Relaxed point defects in NdSb3Se6 (P21/m)

Each is one defect in a periodic cell, named by the atoms that it adds and removes. Nearby atoms may have rearranged, and its site needn't be the most stable one. Unless it was free, the lattice is the bulk crystal's, which may come from another functional.

One Sb vacancy (Nd6Sb17Se36, charge -2, atomic moments summing to 0.7 μB), relaxed in r2SCAN+rVV10:
59
Lattice="12.0259 0 0.2899 0 12.045 0 -3.0856 0 11.6801" pbc="T T T"
Nd 2.17 1.01 0.43
Nd 2.126 5.009 0.441
Nd 2.127 9.058 0.445
Se 4.451 3.017 0.721
Se 4.444 7.021 0.741
Se 4.452 11.029 0.714
Se 11.247 0.994 1.581
Se 11.213 5.037 1.597
Se 11.212 9.012 1.594
Sb 6.636 1.001 2.008
Sb 6.631 5.001 1.972
Sb 6.628 9.048 1.973
Se 8.318 3.011 2.624
Se 8.292 7.023 2.614
Se 8.321 11.037 2.621
Se 1.991 2.981 2.699
Se 1.963 7.026 2.706
Se 2.006 11.075 2.706
Sb -0.502 7.01 3.494
Sb -0.438 2.885 3.632
Sb -0.426 11.121 3.631
Se 5.85 1.004 5.082
Se 5.973 5.025 5.11
Se 5.984 9.036 5.118
Sb 2.788 4.935 5.196
Sb 2.794 9.111 5.213
Se 0.124 0.988 5.381
Se 0.069 4.969 5.407
Se 0.073 9.057 5.414
Se 8.836 3.042 6.554
Se 8.87 7.036 6.566
Se 8.838 11.035 6.556
Se 3.078 3.046 6.914
Sb 5.979 2.979 6.853
Se 2.985 7.018 6.875
Sb 6.201 7.028 6.9
Se 3.081 10.991 6.932
Sb 6.016 11.078 6.865
Sb 9.443 1.021 8.28
Sb 9.454 4.979 8.406
Sb 9.463 9.093 8.424
Se 6.979 1.006 9.226
Se 6.976 5.014 9.233
Se 6.977 9.037 9.232
Se 0.618 0.997 9.308
Se 0.603 5.008 9.346
Se 0.599 9.028 9.35
Sb 2.306 3.017 9.89
Sb 2.308 11.03 9.873
Sb 2.269 7.024 9.956
Se -2.313 3.02 10.342
Se -2.314 11.04 10.345
Se -2.297 7.036 10.353
Se 4.5 1.005 11.228
Se 4.48 5.013 11.2
Se 4.481 9.037 11.205
Nd 6.799 7.021 11.544
Nd 6.797 3.01 11.558
Nd 6.792 11.035 11.555

One Sb vacancy (Nd6Sb17Se36, charge +1), relaxed in r2SCAN+rVV10:
59
Lattice="12.0259 0 0.2899 0 12.045 0 -3.0856 0 11.6801" pbc="T T T"
Nd 2.134 1.011 0.431
Nd 2.111 4.981 0.427
Nd 2.065 9.058 0.419
Se 4.408 2.991 0.814
Se 4.588 6.957 0.783
Se 4.343 11.017 0.753
Se 11.227 1.026 1.631
Se 11.163 4.999 1.643
Se 11.189 9.05 1.647
Sb 6.449 5.302 1.856
Sb 6.628 9.211 1.957
Se 7.144 1.004 2.072
Se 8.197 7.151 2.605
Se 8.394 11.122 2.642
Se 1.93 7.022 2.707
Se 1.882 3.016 2.773
Se 1.933 11.045 2.768
Sb -0.583 3.005 3.622
Sb -0.541 7.023 3.55
Sb -0.52 11.06 3.634
Se 5.983 0.998 5.038
Sb 2.805 1.005 5.076
Sb 2.771 4.999 5.092
Se 5.992 5.02 5.08
Sb 2.767 9.048 5.079
Se 5.953 9.037 5.084
Se 0.1 1.021 5.445
Se 0.077 5.023 5.417
Se 0.072 9.023 5.425
Se 8.876 3.007 6.535
Se 8.882 7.031 6.535
Se 8.871 11.03 6.545
Sb 6.17 2.992 6.831
Sb 6.163 11.048 6.833
Se 3.002 3.006 6.861
Se 2.996 7.023 6.861
Sb 6.2 7.019 6.865
Se 2.979 11.037 6.854
Sb 9.442 0.992 8.374
Sb 9.473 5.026 8.395
Sb 9.477 9.018 8.396
Se 6.946 0.997 9.202
Se 6.985 5.026 9.201
Se 7.003 9.026 9.218
Se 0.588 0.994 9.353
Se 0.635 5.006 9.36
Se 0.655 8.938 9.391
Sb 2.352 6.977 9.88
Sb 2.256 11.037 10.043
Sb 2.239 2.963 10.054
Se -2.282 3.018 10.306
Se -2.311 11.042 10.34
Se -2.313 7.015 10.366
Se 4.504 9.088 11.196
Se 4.57 4.949 11.287
Se 4.564 1.055 11.41
Nd 6.915 2.989 11.491
Nd 6.83 11.036 11.532
Nd 6.777 7.035 11.558

One Sb vacancy (Nd6Sb17Se36, charge +3), loosely relaxed in r2SCAN+rVV10:
59
Lattice="12.0259 0 0.2899 0 12.045 0 -3.0856 0 11.6801" pbc="T T T"
Nd 2.181 1.028 0.399
Nd 2.219 4.998 0.42
Nd 2.424 9.02 0.41
Se 4.534 6.963 0.725
Se 4.507 11.097 0.72
Se 4.474 2.994 0.762
Se 11.484 9.16 1.346
Se 11.286 1.015 1.625
Se 11.312 5.083 1.594
Sb 6.731 1.053 1.944
Sb 6.695 5.035 1.97
Sb 6.646 9.034 2.068
Se 8.371 3.029 2.631
Se 1.953 3.02 2.696
Se 8.358 7.05 2.653
Se 2.022 7.056 2.699
Se 2.007 11.067 2.708
Se 8.309 11.056 2.711
Sb -0.555 3.01 3.411
Sb -0.45 7.062 3.531
Sb -0.485 11.038 3.502
Sb 2.676 0.966 4.905
Sb 2.737 5.135 4.966
Se 5.96 1.063 5.088
Se 6.033 4.956 5.15
Sb 2.822 9.033 5.074
Se 6.063 9.11 5.207
Se 0.054 1.003 5.348
Se 0.087 5.098 5.34
Se 0.146 9.052 5.386
Se 8.923 7.048 6.601
Se 2.899 3.051 6.747
Sb 5.628 3.014 6.819
Se 3.024 7.036 6.824
Se 2.988 11.081 6.796
Se 8.882 11.217 6.753
Sb 5.991 11.1 6.911
Sb 6.249 7.019 6.969
Sb 9.385 8.97 8.389
Se 9.295 0.557 8.694
Sb 9.583 5.07 8.727
Se 7.022 4.994 9.236
Se 6.897 9.014 9.215
Se 0.54 0.978 9.295
Se 0.618 5.027 9.302
Se 0.603 9.039 9.314
Se 7.016 0.939 9.396
Sb 2.307 7.022 9.93
Sb 2.256 11.058 9.908
Sb 2.229 2.978 9.975
Se -2.344 6.998 10.289
Se -2.296 3.039 10.385
Se -2.559 10.885 10.529
Se 4.5 1.083 11.103
Se 4.479 5.004 11.188
Se 4.418 9.016 11.269
Nd 6.713 7.011 11.53
Nd 6.82 3.041 11.578
Nd 6.571 11.037 11.629

One Sb vacancy (Nd6Sb17Se36, charge +2, atomic moments summing to 0.7 μB), relaxed in r2SCAN+rVV10:
59
Lattice="12.0259 0 0.2899 0 12.045 0 -3.0856 0 11.6801" pbc="T T T"
Nd 2.172 1.007 0.325
Nd 2.219 4.989 0.425
Nd 2.267 9.04 0.432
Se 4.508 6.997 0.743
Se 4.486 11.068 0.734
Se 4.486 2.97 0.758
Se 11.307 1.004 1.592
Se 11.311 5.04 1.612
Se 11.352 8.959 1.615
Sb 6.745 0.994 1.959
Sb 6.665 4.989 1.991
Sb 6.656 9.029 2.03
Se 8.374 3.003 2.635
Se 1.975 2.984 2.695
Se 1.982 7.009 2.75
Se 8.316 7.014 2.674
Se 8.36 11.028 2.67
Se 1.992 11.065 2.722
Sb -0.513 2.995 3.465
Sb -0.53 7.015 3.502
Sb -0.494 11.009 3.527
Sb 2.685 0.952 4.945
Sb 2.743 5.096 4.993
Se 5.931 1 5.074
Sb 2.775 8.99 5.066
Se 6.085 4.984 5.155
Se 6.001 9.067 5.163
Se 0.064 1.005 5.39
Se 0.117 4.975 5.381
Se 0.083 9.025 5.382
Se 8.787 11.245 6.649
Se 8.957 7.167 6.657
Se 3.034 3.006 6.807
Sb 5.776 2.985 6.81
Se 2.987 7.016 6.829
Se 2.95 11.038 6.805
Sb 5.939 11.045 6.886
Sb 6.332 7.023 6.97
Se 8.958 1.105 8.068
Sb 9.445 9.248 8.509
Sb 9.58 5.176 8.742
Se 7.017 5.017 9.235
Se 0.57 0.992 9.272
Se 6.916 0.974 9.317
Se 0.637 5.015 9.317
Se 0.61 9.017 9.328
Se 6.96 9.051 9.279
Sb 2.257 11.055 9.94
Sb 2.265 2.955 9.976
Sb 2.31 7.024 9.956
Se -2.297 3.08 10.35
Se -2.35 7.028 10.362
Se -2.325 10.973 10.467
Se 4.535 1.005 11.148
Se 4.487 4.992 11.219
Se 4.473 9.043 11.256
Nd 6.819 3.019 11.553
Nd 6.701 7.005 11.569
Nd 6.788 11.012 11.611

One Sb vacancy (Nd6Sb17Se36, charge +1), relaxed in HSE06:
59
Lattice="12.0259 0 0.2899 0 12.045 0 -3.0856 0 11.6801" pbc="T T T"
Nd 2.202 9.066 0.347
Nd 2.194 1.01 0.42
Nd 2.188 4.976 0.381
Se 4.501 2.997 0.712
Se 4.416 7.011 0.727
Se 4.471 11.027 0.752
Se 11.315 1.02 1.559
Se 11.306 4.992 1.607
Se 11.356 8.922 1.593
Sb 6.732 0.977 2.01
Sb 6.724 4.986 2.001
Sb 6.719 9.031 1.986
Se 8.364 2.994 2.625
Se 8.349 7.012 2.612
Se 1.964 11.021 2.606
Se 8.37 11.012 2.628
Se 2.015 3.024 2.678
Se 1.923 6.951 2.822
Sb -0.462 3.041 3.347
Sb -0.634 7.13 3.442
Sb -0.45 11.078 3.458
Sb 2.488 5.332 4.895
Sb 2.74 9.188 5.003
Se 5.895 1.013 5.182
Se 5.965 5.02 5.169
Se 5.956 9.061 5.162
Se 0.165 0.955 5.327
Se -0.021 5.016 5.332
Se 0.074 9.067 5.272
Se 2.535 0.935 5.474
Se 8.854 3.004 6.673
Se 8.818 7.047 6.663
Se 2.887 7.184 6.707
Se 8.842 11.046 6.654
Se 2.839 11.101 6.827
Sb 6.275 3.003 6.88
Sb 6.164 7.032 6.878
Sb 6.219 11.073 6.896
Sb 9.472 1.006 8.539
Sb 9.471 5.071 8.542
Sb 9.428 9.047 8.459
Se 7.017 0.984 9.311
Se 0.652 4.99 9.325
Se 7.011 5.015 9.299
Se 0.629 9.034 9.339
Se 7.004 9.028 9.321
Se 0.64 0.992 9.368
Sb 2.291 2.986 9.993
Sb 2.247 7.016 9.992
Sb 2.27 11.029 10.014
Se -2.315 3.01 10.366
Se -2.328 6.994 10.39
Se -2.321 11.044 10.399
Se 4.504 5.004 11.241
Se 4.527 9.026 11.241
Se 4.525 0.984 11.251
Nd 6.768 6.993 11.549
Nd 6.788 2.999 11.554
Nd 6.794 11.027 11.576

One Sb vacancy (Nd6Sb17Se36, charge -1), loosely relaxed in HSE06:
59
Lattice="12.0259 0 0.2899 0 12.045 0 -3.0856 0 11.6801" pbc="T T T"
Nd 2.173 0.988 0.396
Nd 2.142 5.013 0.404
Nd 2.233 9.043 0.38
Se 4.463 3 0.639
Se 4.457 7.012 0.712
Se 4.49 11.028 0.683
Se 11.295 0.974 1.527
Se 11.226 5.023 1.581
Se 11.321 9.094 1.582
Sb 6.709 1.01 1.949
Sb 6.689 9.062 1.941
Sb 6.691 5.006 1.955
Se 1.989 3.011 2.621
Se 8.34 3.007 2.597
Se 1.937 6.998 2.628
Se 8.315 7.029 2.577
Se 2.059 11.008 2.639
Se 8.358 11.041 2.565
Sb -0.387 10.844 3.322
Sb -0.516 6.945 3.414
Sb -0.389 2.951 3.578
Sb 2.638 4.879 5.048
Se 5.867 0.952 5.114
Sb 2.787 8.915 5.121
Se 5.995 8.981 5.134
Se 5.907 4.93 5.184
Se -0.003 5.058 5.257
Se 0.121 8.986 5.26
Se 0.458 1.572 5.699
Se 2.426 2.634 6.501
Se 8.817 7.008 6.633
Se 8.862 11.017 6.623
Se 8.816 2.98 6.652
Se 2.891 6.861 6.813
Se 3.067 10.805 6.828
Sb 5.753 10.985 6.816
Sb 6.242 2.864 6.861
Sb 6.209 6.962 6.903
Sb 9.428 0.88 8.37
Sb 9.408 9.08 8.369
Sb 9.467 5.005 8.648
Se 0.602 0.961 9.343
Se 7.009 0.991 9.277
Se 0.592 5.023 9.325
Se 6.982 4.998 9.304
Se 0.634 9.022 9.335
Se 6.99 9.011 9.287
Sb 2.217 2.986 9.866
Sb 2.309 11.016 9.928
Sb 2.257 7.016 9.954
Se -2.297 11.012 10.34
Se -2.32 3.046 10.375
Se -2.346 7.018 10.401
Se 4.52 1.014 11.202
Se 4.51 5.003 11.219
Se 4.51 9.041 11.202
Nd 6.748 6.995 11.535
Nd 6.811 11.065 11.499
Nd 6.805 2.982 11.566

One Sb vacancy (Nd6Sb17Se36, charge -2, atomic moments summing to 0.7 μB), relaxed in HSE06:
59
Lattice="12.0259 0 0.2899 0 12.045 0 -3.0856 0 11.6801" pbc="T T T"
Nd 2.174 1.01 0.405
Nd 2.12 5.015 0.42
Nd 2.122 9.054 0.424
Se 4.44 3.017 0.698
Se 4.435 7.02 0.73
Se 4.442 11.027 0.693
Se 11.27 0.992 1.557
Se 11.221 5.042 1.58
Se 11.219 9.004 1.577
Sb 6.675 1.001 1.974
Sb 6.677 5 1.951
Sb 6.677 9.048 1.954
Se 1.999 2.999 2.626
Se 8.33 3.003 2.598
Se 1.956 7.027 2.645
Se 8.306 7.021 2.591
Se 8.334 11.043 2.597
Se 2.013 11.064 2.631
Sb -0.478 7.011 3.429
Sb -0.386 2.892 3.577
Sb -0.373 11.122 3.579
Se 5.907 1.004 5.14
Sb 2.786 4.96 5.188
Se 6.007 5.023 5.165
Se 6.015 9.038 5.171
Sb 2.792 9.089 5.203
Se 0.132 0.991 5.295
Se 0.094 4.963 5.328
Se 0.096 9.068 5.332
Se 8.791 3.034 6.631
Se 8.84 7.034 6.648
Se 8.792 11.042 6.633
Se 2.941 7.018 6.845
Sb 5.953 2.987 6.871
Se 3.07 3.119 6.897
Sb 6.211 7.027 6.916
Se 3.072 10.915 6.919
Sb 5.99 11.069 6.883
Sb 9.373 1.024 8.332
Sb 9.413 4.972 8.463
Sb 9.421 9.106 8.482
Se 0.615 0.998 9.318
Se 6.968 1.005 9.292
Se 6.974 5.014 9.288
Se 6.975 9.035 9.287
Se 0.595 5.015 9.364
Se 0.593 9.02 9.366
Sb 2.26 3.021 9.917
Sb 2.262 11.023 9.905
Sb 2.24 7.022 9.978
Se -2.324 3.026 10.364
Se -2.302 7.036 10.367
Se -2.328 11.036 10.368
Se 4.516 1.004 11.238
Se 4.501 5.015 11.217
Se 4.501 9.034 11.22
Nd 6.804 3.009 11.568
Nd 6.811 7.019 11.552
Nd 6.799 11.032 11.565

One Sb vacancy (Nd6Sb17Se36, charge -3), relaxed in HSE06:
59
Lattice="12.0259 0 0.2899 0 12.045 0 -3.0856 0 11.6801" pbc="T T T"
Nd 2.139 1.011 0.43
Nd 2.096 5.017 0.423
Nd 2.095 9.055 0.428
Se 4.422 3.017 0.715
Se 4.415 7.023 0.733
Se 4.422 11.033 0.713
Se 11.236 0.999 1.564
Se 11.206 5.056 1.565
Se 11.2 8.992 1.571
Sb 6.674 5.007 1.933
Sb 6.675 9.051 1.934
Sb 6.669 1.007 1.959
Se 1.951 2.998 2.639
Se 8.318 3.013 2.589
Se 1.93 7.029 2.635
Se 8.297 7.027 2.58
Se 8.32 11.042 2.59
Se 1.957 11.064 2.645
Sb -0.491 7.021 3.449
Sb -0.431 2.882 3.619
Sb -0.425 11.156 3.619
Se 5.884 1.006 5.151
Sb 2.802 4.968 5.171
Se 6.039 5.027 5.164
Se 6.047 9.034 5.167
Sb 2.811 9.087 5.177
Se 0.13 1 5.335
Se 0.13 4.985 5.34
Se 0.137 9.06 5.339
Se 8.813 3.027 6.616
Se 8.856 7.024 6.643
Se 8.818 11.03 6.621
Se 2.982 7.024 6.819
Sb 5.935 2.996 6.875
Se 3.112 3.139 6.898
Sb 6.227 7.027 6.914
Se 3.122 10.897 6.919
Sb 5.972 11.062 6.88
Sb 9.388 1.01 8.291
Sb 9.445 4.944 8.442
Sb 9.453 9.1 8.466
Se 0.607 1.002 9.346
Se 6.984 0.999 9.285
Se 7.001 5.01 9.27
Se 7.001 9.038 9.27
Se 0.604 5.008 9.368
Se 0.604 9.032 9.37
Sb 2.261 3.012 9.945
Sb 2.261 11.033 9.939
Sb 2.232 7.021 9.984
Se -2.278 7.034 10.337
Se -2.308 3.028 10.362
Se -2.312 11.029 10.361
Se 4.539 1.007 11.236
Se 4.515 5.02 11.205
Se 4.513 9.038 11.205
Nd 6.839 7.021 11.533
Nd 6.826 3.012 11.562
Nd 6.824 11.028 11.562
